Relaxed structures: GaAs0.0625Sb0.9375/In0.9375Ga0.0625As on GaSb(001)

Each layer is strained to the substrate's lattice, and an alloy is one quasirandom cell.

A superlattice of the two layers (As26Ga25In23Sb22), relaxed in r2SCAN:
96
Lattice="8.6394 0 0 0 8.6394 0 0 0 36.1875" pbc="T T T"
Ga 0.097 0.004 0.834
Ga 4.223 0.004 0.834
Ga 0.014 4.316 0.752
Ga 4.306 4.316 0.752
As 2.16 0.002 2.262
Sb 6.48 0.004 2.258
Sb 2.16 4.319 2.271
Sb 6.48 4.316 2.253
Ga 2.16 2.063 3.693
Ga 2.16 6.577 3.69
Ga 6.48 2.157 3.769
Ga 6.48 6.482 3.764
Sb 0.015 2.143 5.258
Sb 4.304 2.143 5.258
Sb 0.015 6.497 5.255
Sb 4.305 6.497 5.255
Ga 4.321 0 6.794
Ga 8.638 0 6.794
Ga 0.012 4.32 6.771
Ga 4.308 4.32 6.771
Sb 2.16 0 8.309
Sb 6.48 0 8.312
Sb 2.16 4.32 8.305
Sb 6.48 4.32 8.314
Ga 2.16 2.162 9.823
Ga 2.16 6.478 9.824
Ga 6.48 2.143 9.852
Ga 6.48 6.497 9.852
Sb 0.018 2.146 11.364
Sb 4.302 2.146 11.364
Sb 0.018 6.494 11.363
Sb 4.302 6.494 11.363
Ga 0.097 0 12.926
Ga 4.223 -0.001 12.926
Ga 0.001 4.32 12.855
Ga 4.318 4.32 12.855
Sb 2.16 4.32 14.364
Sb 6.48 4.32 14.372
As 2.16 8.638 14.356
Sb 6.48 8.639 14.361
Ga 2.16 2.059 15.792
Ga 2.16 6.58 15.795
Ga 6.48 2.151 15.885
Ga 6.48 6.488 15.889
Sb 0.024 2.137 17.347
Sb 4.295 2.137 17.347
Sb 0.025 6.503 17.355
Sb 4.294 6.503 17.355
In 0.002 0.005 19.128
In 4.317 0.005 19.128
In 0.028 4.314 19.084
In 4.292 4.314 19.084
As 2.16 0.014 20.647
As 6.48 0.006 20.629
As 2.16 4.305 20.639
As 6.48 4.314 20.575
In 6.48 2.171 22.135
In 2.16 6.478 22.133
In 6.48 6.468 22.114
In 2.16 2.16 22.185
As 4.326 6.475 23.629
As 8.633 6.475 23.629
As 4.344 2.163 23.68
As 8.615 2.163 23.68
In 4.345 4.343 25.173
In 8.614 4.343 25.173
In 4.347 8.616 25.168
In 8.612 8.616 25.168
As 2.16 4.32 26.64
As 2.16 8.638 26.639
As 6.48 4.421 26.732
As 6.48 8.538 26.731
In 2.16 2.162 28.144
In 6.48 2.16 28.14
In 2.16 6.478 28.143
Ga 6.48 6.479 28.141
As 4.324 2.163 29.643
As 8.635 2.163 29.643
As 4.424 6.476 29.552
As 8.535 6.476 29.552
In 4.353 4.344 31.122
In 8.606 4.344 31.122
In 4.344 8.615 31.106
In 8.615 8.615 31.106
As 2.16 4.342 32.591
As 2.16 8.617 32.587
As 6.48 8.636 32.646
As 6.48 4.324 32.693
In 2.16 2.159 34.084
In 2.16 6.481 34.127
In 6.48 2.135 34.177
In 6.48 6.505 34.188
As 0.036 2.142 35.664
As 4.284 2.142 35.664
As 0.028 6.498 35.684
As 4.292 6.498 35.684
